Relaxed surfaces of Ga4In2O9 (C2/m)

Miller indices refer to the conventional cell with roughly a = 12.7 Å, b = 9.6 Å, c = 5.9 Å, beta = 102.8°. A slab's termination, or an adsorbate's site, needn't be the most stable one. Unless it was free, the lattice is the bulk crystal's, which may come from another functional.

A (100) slab (16 Ga, 8 In and 36 O atoms), relaxed in r2SCAN:
60
Lattice="5.94 0 0 0 9.5133 0 0 0 25.0237" pbc="T T F"
O 2.822 0 7.241
O 0.123 0 7.257
O 0.154 3.316 7.394
O 2.783 3.319 7.371
O 0.154 6.197 7.394
O 2.783 6.195 7.371
In 1.474 1.636 7.567
In 1.474 7.877 7.567
Ga 1.47 4.757 7.686
Ga 4.439 0 8.124
Ga 4.433 3.249 8.236
Ga 4.433 6.264 8.236
O 4.428 1.593 9.107
O 4.428 7.92 9.107
O 4.417 4.757 9.349
O 1.489 4.757 9.578
O 1.506 1.598 9.696
O 1.506 7.916 9.696
Ga 1.458 0 10.644
Ga 1.447 3.217 10.604
Ga 1.447 6.296 10.604
In 4.469 1.617 11.266
Ga 4.493 4.757 11.324
In 4.469 7.896 11.266
O 5.763 3.286 11.446
O 5.763 6.227 11.446
O 5.785 0 11.45
O 3.072 3.271 11.509
O 3.072 6.243 11.509
O 3.017 0 11.621
O 4.319 4.757 13.403
O 4.264 1.486 13.515
O 4.264 8.027 13.515
O 1.573 1.47 13.577
O 1.551 4.757 13.573
O 1.573 8.043 13.577
Ga 2.843 0 13.7
In 2.867 3.14 13.758
In 2.867 6.374 13.758
Ga 5.889 1.539 14.42
Ga 5.879 4.757 14.38
Ga 5.889 7.974 14.42
O 5.831 3.159 15.328
O 5.831 6.354 15.328
O 5.847 0 15.445
O 2.92 0 15.675
O 2.909 3.164 15.916
O 2.909 6.35 15.916
Ga 2.903 1.507 16.788
Ga 2.903 8.006 16.788
Ga 2.897 4.757 16.9
Ga 5.866 0 17.337
In 5.863 3.12 17.457
In 5.863 6.393 17.457
O 1.242 1.44 17.63
O 1.242 8.073 17.63
O 4.553 1.438 17.653
O 4.553 8.075 17.653
O 1.273 4.757 17.766
O 4.514 4.757 17.783

A (021) slab (24 Ga, 12 In and 54 O atoms), relaxed in r2SCAN:
90
Lattice="9.0475 0 0 1.9204 10.552 0 0 0 25.5743" pbc="T T F"
O 3.67 3.519 7.452
O 9.184 2.869 7.603
O 6.196 3.6 7.661
Ga 4.931 5.164 7.937
In 1.848 4.302 7.976
O 9.189 5.49 8.065
O 6.371 6.232 8.135
Ga 7.871 4.158 8.185
O 3.33 5.992 8.345
Ga 9.276 1.293 8.55
O 2.899 10.054 8.471
Ga 4.836 2.786 8.671
O 6.2 9.17 8.731
O 9.389 8.697 8.803
In 8.037 10.12 9.177
In 4.759 10.511 9.334
O 7.638 1.118 9.364
O 1.807 1.82 9.444
O 4.67 1.205 9.491
Ga 6.211 7.461 9.45
Ga 1.897 8.923 9.647
O 4.846 4.286 9.922
O 7.833 4.302 10.062
O 1.876 4.56 10.145
In 9.172 6.074 10.133
Ga 3.361 5.884 10.26
O 4.792 7.132 10.603
O 1.979 7.265 10.561
O 7.664 7.5 10.653
Ga 1.755 2.897 10.934
Ga 6.324 4.119 11.058
O 2.174 10.055 11.166
O 7.927 10.326 11.358
O 5.083 10.363 11.399
In 7.834 1.045 11.485
Ga 4.554 1.119 11.731
O 6.151 2.417 11.86
O 3.349 2.658 11.855
O 9.362 2.447 11.955
Ga 7.893 8.619 12.131
O 3.398 5.58 12.321
O 9.366 5.752 12.266
Ga 3.556 9.995 12.374
O 6.467 5.258 12.506
In 5.109 6.884 12.713
In 1.813 7.047 12.861
O 9.503 8.672 13.068
Ga 3.366 3.935 13.201
O 6.604 8.178 13.308
O 3.524 8.35 13.254
Ga 8.076 5.311 13.443
O 4.687 0.931 13.619
O 1.653 0.721 13.72
O 7.899 0.961 13.714
Ga 0.447 2.259 13.844
In 6.215 2.333 14.089
O 1.838 3.568 14.175
O 8.042 3.604 14.217
O 4.747 3.876 14.409
Ga 9.646 9.811 14.517
Ga 3.246 0.481 14.641
O 8.305 6.431 14.921
O 4.943 6.666 15.013
O 2.13 6.799 14.972
Ga 3.561 8.046 15.315
In 6.797 7.856 15.441
O 5.046 9.37 15.43
O 8.136 9.628 15.512
O 2.076 9.644 15.652
Ga 5.025 5.007 15.927
O 3.195 1.558 16.13
O 9.379 2.173 16.084
Ga 9.759 6.469 16.124
O 6.411 2.26 16.211
In 2.163 3.419 16.241
In 7.933 3.81 16.398
O 9.769 4.76 16.843
O 6.58 5.233 16.772
Ga 0.165 0.592 16.903
Ga 4.773 2.086 17.025
O 4.023 3.876 17.104
O 3.592 7.938 17.229
O 9.598 7.698 17.439
Ga 8.099 9.772 17.389
O 6.781 8.44 17.51
Ga 1.991 8.767 17.638
In 5.074 9.628 17.598
O 9.773 10.33 17.913
O 4.865 0.509 17.971
O 3.252 10.411 18.123

A (20-1) slab (24 Ga, 12 In and 54 O atoms), relaxed in r2SCAN:
90
Lattice="9.0475 0 0 -4.046 8.0924 0 0 0 27.7344" pbc="T T F"
O -1.356 2.73 7.325
O 1.954 8.084 7.325
O 0.411 5.338 7.379
Ga 6.255 1.726 7.811
Ga -1.095 4.449 7.896
Ga 0.532 7.082 7.896
O 1.68 2.819 8.008
O 3.231 5.329 8.008
O 4.766 2.646 8.088
O -3.893 7.998 8.052
O -2.562 5.44 8.187
O -1.01 7.951 8.187
Ga 1.702 4.54 8.724
In 0.054 1.843 8.796
In 3.377 7.22 8.796
In 3.136 1.773 9.073
In 4.818 4.495 9.073
Ga -2.542 7.163 9.073
O 7.152 1.172 9.583
O -0.188 3.936 9.634
O 1.397 6.501 9.634
O 1.44 0.887 10.228
O 3.007 3.733 10.167
O 4.852 6.408 10.228
O -1.327 6.412 10.448
O 4.513 0.949 10.533
O 6.171 3.632 10.533
Ga 6.075 1.837 10.947
Ga -1.369 4.628 10.916
Ga 0.25 7.247 10.916
Ga 3.004 3.735 11.988
Ga 1.375 0.95 12.062
Ga 4.766 6.438 12.062
O 2.839 1.979 12.588
O 4.501 4.669 12.588
O -0.121 1.795 12.744
O 1.567 4.624 12.671
O -2.739 7.285 12.689
O 3.341 7.398 12.744
O 6.099 1.822 12.801
O -1.38 4.689 12.786
O 0.191 7.23 12.786
Ga 7.592 0.9 13.839
In 4.273 1.057 13.86
In 0.195 3.577 13.875
In 5.967 3.798 13.86
In 1.89 6.318 13.875
Ga -1.429 6.475 13.895
O 5.972 0.145 14.949
O 7.542 2.686 14.949
O 0.063 5.553 14.933
O 8.901 0.09 15.045
O -2.764 5.58 14.991
O -1.225 8.069 14.991
O 1.661 2.706 15.146
O 4.596 2.751 15.063
O 3.324 5.396 15.146
Ga 1.396 0.937 15.672
Ga 3.158 3.64 15.746
Ga 4.788 6.425 15.672
Ga 5.912 0.128 16.819
Ga 7.531 2.747 16.819
Ga 0.088 5.538 16.788
O -0.009 3.743 17.201
O 1.65 6.426 17.201
O 7.489 0.963 17.286
O 1.31 0.967 17.506
O 4.722 6.488 17.506
O 3.155 3.642 17.567
O 4.765 0.874 18.101
O 6.351 3.439 18.101
O -0.989 6.203 18.151
Ga 8.704 0.212 18.661
In 1.345 2.88 18.661
In 3.027 5.602 18.661
In 2.785 0.155 18.939
In 6.109 5.532 18.939
Ga 4.46 2.835 19.011
O -0.324 1.935 19.547
O 3.126 7.517 19.547
O 1.396 4.729 19.646
O 2.931 2.046 19.726
O 4.483 4.556 19.726
O -3.039 7.47 19.683
Ga 5.63 0.293 19.838
Ga 7.257 2.926 19.838
Ga -0.093 5.649 19.923
O 5.752 2.037 20.355
O -1.529 4.645 20.409
O 0.163 7.383 20.409

A (13-1) slab (32 Ga, 16 In and 72 O atoms), relaxed in r2SCAN:
120
Lattice="10.7254 0 0 5.0423 11.7824 0 0 0 25.3253" pbc="T T F"
O 13.646 10.664 7.045
O 8.187 7.249 7.133
O 2.535 3.297 7.409
O 11.615 6.487 7.72
O 6.401 10.298 7.739
O 5.588 3 7.842
Ga 7.342 8.565 8.011
In 4.35 9.579 8.019
Ga 12.657 4.835 8.137
In 9.489 5.972 8.086
Ga 12.834 11.741 8.145
O 3.47 0.43 8.243
Ga 3.912 2.367 8.186
O 8.507 4.063 8.154
O 14.014 7.762 8.347
O 6.169 0.357 8.71
Ga 6.751 3.926 8.846
O 5.78 8.122 8.9
Ga 6.839 11.754 8.899
In 9.915 2.736 9.042
Ga 12.26 7.736 8.974
In 9.824 10.644 8.959
O 11.121 4.434 9.081
O 8.88 0.933 9.244
Ga 4.588 6.632 9.208
O 3.404 5.158 9.295
O 8.691 8.958 9.255
O 0.865 1.45 9.5
O 6.123 5.53 9.571
O 11.544 9.365 9.577
O 14.785 10.144 10.031
O 4.003 2.361 10.111
O 9.461 6.249 10.185
O 7.176 2.939 10.454
O 7.013 10.794 10.537
O 12.246 6.709 10.562
In 5.812 1.344 10.675
Ga 3.553 4.013 10.767
Ga 8.911 7.887 10.77
Ga 14.149 11.667 10.791
Ga 10.979 5.21 10.883
In 5.668 9.158 10.924
O 4.462 7.264 11.049
O 9.984 3.376 11.11
O 9.854 11.137 11.061
O 1.863 4.005 11.539
Ga 11.417 9.888 11.547
O 12.433 11.625 11.496
In 0.969 2.02 11.604
O 7.264 7.879 11.639
In 6.191 5.996 11.679
Ga 13.472 7.299 11.791
Ga 8.298 3.395 11.861
Ga 8.172 11.204 11.907
O 10.361 0.387 12.024
O 4.813 4.43 12.049
O 10.166 8.445 12.001
O 12.916 8.969 12.313
O 2.566 1.027 12.58
O 7.73 4.954 12.58
O 5.594 1.697 12.745
O 10.759 5.624 12.745
O 5.451 9.465 13.012
O 8.511 2.222 13.277
O 2.963 6.264 13.302
O 8.201 9.988 13.324
Ga 10.195 7.23 13.419
Ga 5.026 3.257 13.465
Ga 4.895 11.134 13.534
In 7.134 0.656 13.646
In 12.355 4.632 13.721
O 11.103 10.555 13.687
O 11.462 2.646 13.787
O 5.934 6.809 13.829
Ga 6.95 8.546 13.779
O 3.341 3.275 14.215
O 8.513 7.296 14.264
O 13.905 11.17 14.276
Ga 2.345 1.441 14.442
In 12.699 9.275 14.401
Ga 4.218 6.767 14.534
Ga 9.771 2.638 14.558
Ga 9.456 10.547 14.555
In 7.512 5.307 14.651
O 11.354 7.64 14.788
O 6.12 11.725 14.763
O 6.149 3.712 14.871
O 3.864 0.403 15.141
O 9.322 4.291 15.214
O 3.581 8.29 15.294
O 6.823 9.069 15.748
O 7.201 1.121 15.754
O 12.459 5.201 15.825
O 9.921 1.493 16.031
Ga 8.736 0.019 16.118
O 4.445 5.718 16.082
O 9.676 9.475 16.07
O 2.203 2.217 16.244
In 3.41 3.915 16.283
Ga 11.528 6.68 16.426
In 8.543 7.789 16.366
O 12.586 10.311 16.425
Ga 6.107 10.698 16.352
Ga 6.574 2.726 16.48
O 7.156 6.294 16.615
O 15.078 10.671 16.978
Ga 9.412 4.284 17.139
O 9.855 6.221 17.082
In 3.836 0.68 17.239
Ga 11.392 1.816 17.188
O 4.818 2.588 17.172
Ga 5.533 6.692 17.181
In 14.016 8.855 17.307
Ga 11.025 9.868 17.314
O 7.737 3.651 17.484
O 1.71 0.164 17.606
O 11.966 8.136 17.586
O 10.789 3.354 17.916
O 10.18 11.185 18.192
O 4.721 7.77 18.281

A (10-1) slab (32 Ga, 16 In and 72 O atoms), relaxed in r2SCAN with the first 54 atoms held:
120
Lattice="9.5133 0 0 0 12.816 0 0 0 26.622" pbc="T T F"
O 0 11.388 11.022
O 3.268 11.551 11.042
O 6.245 11.551 11.042
Ga 0 9.353 11.327
In 3.139 9.345 11.35
In 6.374 9.345 11.35
Ga 3.232 2.159 11.61
Ga 6.281 2.159 11.61
Ga 0 2.25 11.578
O 4.757 1.115 11.81
O 1.59 1.302 11.763
O 7.924 1.302 11.763
O 0 7.481 11.933
O 3.167 7.294 11.98
O 6.346 7.294 11.98
Ga 1.525 6.437 12.133
Ga 7.989 6.437 12.133
Ga 4.757 6.346 12.165
In 1.617 12.067 12.393
Ga 4.757 12.059 12.416
In 7.896 12.067 12.393
O 1.488 9.861 12.701
O 8.025 9.861 12.701
O 4.757 10.024 12.721
O 0 3.45 12.928
O 3.294 3.41 12.958
O 6.22 3.41 12.958
O 0 12.283 13.694
O 3.294 12.324 13.664
O 6.22 12.324 13.664
O 4.757 5.71 13.901
O 1.488 5.872 13.921
O 8.025 5.872 13.921
In 1.617 3.666 14.229
Ga 4.757 3.675 14.206
In 7.896 3.666 14.229
Ga 1.525 9.297 14.489
Ga 7.989 9.297 14.489
Ga 4.757 9.388 14.457
O 3.167 8.439 14.642
O 6.346 8.439 14.642
O 0 8.252 14.689
O 4.757 1.803 14.812
O 1.59 1.616 14.859
O 7.924 1.616 14.859
Ga 0 0.667 15.044
Ga 3.232 0.758 15.012
Ga 6.281 0.758 15.012
Ga 0 6.38 15.295
In 3.139 6.389 15.272
In 6.374 6.389 15.272
O 3.268 4.183 15.58
O 6.245 4.183 15.58
O 0 4.345 15.6
O 4.757 3.813 7.987
O 1.479 4.05 8.06
O 8.035 4.05 8.06
O 0 6.681 8.421
O 3.144 6.893 8.427
O 6.369 6.893 8.427
O 3.326 0.876 8.472
O 6.188 0.876 8.472
O 4.757 11.136 8.474
O 1.624 11.279 8.533
O 7.889 11.279 8.533
O 0 0.796 8.568
In 1.624 2.052 8.704
In 7.89 2.052 8.704
Ga 4.757 2.086 8.761
Ga 0 4.763 9.05
In 3.166 4.802 9.031
In 6.348 4.802 9.031
Ga 3.231 11.849 9.03
Ga 6.282 11.849 9.03
Ga 0 11.759 9.069
Ga 1.532 7.296 9.249
Ga 4.757 7.342 9.2
Ga 7.981 7.296 9.249
O 3.272 2.907 9.985
O 6.241 2.907 9.985
O 0 3.045 9.976
O 4.757 8.848 10.137
O 1.46 8.855 10.156
O 8.053 8.855 10.156
O 4.757 5.699 10.348
O 1.519 5.67 10.392
O 7.994 5.67 10.392
O 1.519 10.064 16.23
O 7.994 10.064 16.23
O 4.757 10.035 16.274
O 1.46 6.879 16.466
O 4.757 6.886 16.485
O 8.053 6.879 16.466
O 3.272 0.011 16.637
O 6.241 0.011 16.637
O 0 12.689 16.646
Ga 1.532 8.438 17.373
Ga 4.757 8.392 17.422
Ga 7.981 8.438 17.373
Ga 3.231 3.885 17.592
Ga 6.282 3.885 17.592
Ga 0 3.975 17.553
In 3.166 10.932 17.591
In 6.348 10.932 17.591
Ga 0 10.97 17.572
Ga 4.757 0.831 17.861
In 1.624 0.866 17.918
In 7.89 0.866 17.918
O 0 2.122 18.054
O 1.624 4.455 18.089
O 7.889 4.455 18.089
O 4.757 4.598 18.148
O 3.326 2.041 18.15
O 6.188 2.041 18.15
O 3.144 8.841 18.195
O 6.369 8.841 18.195
O 0 9.053 18.201
O 1.479 11.684 18.562
O 8.035 11.684 18.562
O 4.757 11.92 18.635

A (001) slab (16 Ga, 8 In and 36 O atoms), relaxed in r2SCAN:
60
Lattice="7.9474 0 0 -2.2535 7.6212 0 0 0 25.2145" pbc="T T F"
O 0.717 3.435 7.242
O 2.603 5.959 7.242
O 6.51 1.074 7.384
O 1.706 0.693 7.933
O 5.513 5.789 7.933
O 3.767 3.123 7.983
In -0.756 4.463 8.089
In 1.199 7.08 8.089
Ga 7.819 0.096 8.198
Ga 1.921 2.577 8.267
Ga 3.768 5.048 8.267
Ga 5.306 1.973 8.379
O 0.319 5.699 9.317
O 4.467 0.697 9.403
O 6.292 3.14 9.403
O 7.547 0.299 10.048
O 1.615 2.896 10.115
O 3.374 5.251 10.115
Ga 3.979 1.007 11.136
Ga 5.856 3.52 11.136
Ga -0.077 5.995 11.054
O 2.339 0.197 11.258
O 4.151 2.836 11.288
O 6.168 5.322 11.258
In 0.654 1.511 11.385
Ga 2.587 4.005 11.354
In 4.431 6.566 11.385
O 1.109 5.109 12.171
O 5.151 0.187 12.317
O 6.975 2.629 12.317
O 1.85 2.653 12.897
O 3.674 5.095 12.897
O 7.716 0.173 13.043
In 0.223 3.772 13.83
In 2.14 6.338 13.83
Ga 6.238 1.277 13.86
O 4.674 2.446 13.927
O -1.462 5.085 13.956
O 0.403 7.581 13.956
Ga 2.968 1.762 14.078
Ga 4.846 4.275 14.078
Ga -1.299 6.908 14.161
O 5.451 0.031 15.099
O 7.21 2.386 15.099
O 1.278 4.983 15.166
O 2.533 2.142 15.812
O 4.358 4.585 15.812
O -1.695 7.204 15.897
Ga 3.518 3.309 16.835
Ga 5.057 0.234 16.948
Ga 6.904 2.705 16.948
Ga 1.006 5.186 17.017
In 1.633 0.819 17.125
In 5.372 5.823 17.125
O 5.058 2.159 17.232
O -0.829 4.589 17.282
O 1.058 7.115 17.282
O 2.314 4.209 17.83
O 0.16 1.847 17.973
O 3.968 6.944 17.973
